Computed properties of Na2PdI6 (R-3)

Na2PdI6 was modelled from Na2PdCl6 (R-3; itself a constructed crystal) by replacing Cl by I.

The geometry is from rev-vdW-DF2 (Quantum ESPRESSO, 40 Ry cutoff) under symmetry constraints. Values from the hybrid HSE06+D3(BJ) (VASP) and the machine-learned potential PET-MAD-S 1.6+D3(BJ) follow a separate relaxation.

Computing times, on virtual CPUs of a shared Intel Xeon server
Method | k-points | One run
rev-vdW-DF2 (Quantum ESPRESSO) | 5×5×5 | 3.2 min on 8 CPUs
r2SCAN+D3(BJ) (GPAW) | 5×5×5 | not given
r2SCAN-L (VASP) | 5×5×5 | not given
MN12-SX (VASP) | 3×3×3 | not given
HSE06+D3(BJ) (VASP) | 3×3×3 | not given
PET-MAD-S 1.6+D3(BJ) | n/a | under 1 s on 1 CPU
One run is the wall time to compute the 9-atom cell from scratch, at fixed geometry with those k-points, plus any analysis of its bands, orbitals and charges, which differs between methods. Semilocal runs correct the energies, forces and stresses of HSE06+D3(BJ) (VASP) for a coarse k-mesh, and a single run's time leaves them out.

Spin-orbit coupling is left out of the properties listed below, though the crystal holds I. The formation energy's elemental references include the I2 molecule. HSE06+D3(BJ) (VASP): In tests on layered crystals, this functional made a layer's own lattice about 1% too small, and put the layers about 3% too close. The HSE06+D3(BJ) k-mesh is coarse, which can put its gap about 0.05 eV off.

The crystal is trigonal (R-3). Its primitive cell in POSCAR format:
Na2PdI6
1.0
3.8112 2.2004 6.1968
-3.8112 2.2004 6.1968
0 -4.4008 6.1968
Na I Pd
2 6 1
Direct
0.6912 0.6912 0.6912
0.3088 0.3088 0.3088
0.6487 0.8694 0.2243
0.3513 0.1306 0.7757
0.8694 0.2243 0.6487
0.1306 0.7757 0.3513
0.2243 0.6487 0.8694
0.7757 0.3513 0.1306
0 0 0

Method | Band gap (eV) | Formation energy (eV/atom) | Volume per atom (Å³) | Bulk modulus (GPa)
rev-vdW-DF2 | 0.44 | −0.903 | 34.65 | 16
HSE06+D3(BJ) | 0.91 | −1.016 | 32.10 | n/a
PET-MAD-S 1.6+D3(BJ) | n/a | −0.968 | 33.66 | 17

In rev-vdW-DF2 the gap is indirect; the valence edge is mainly I p; the conduction edge is mainly I p and Pd d.

At 0 K, rev-vdW-DF2 in the program VASP finds no imaginary vibration at the zone centre, though local-orbital vdW-DF-cx in the program SIESTA finds a vibration that is very soft or unstable.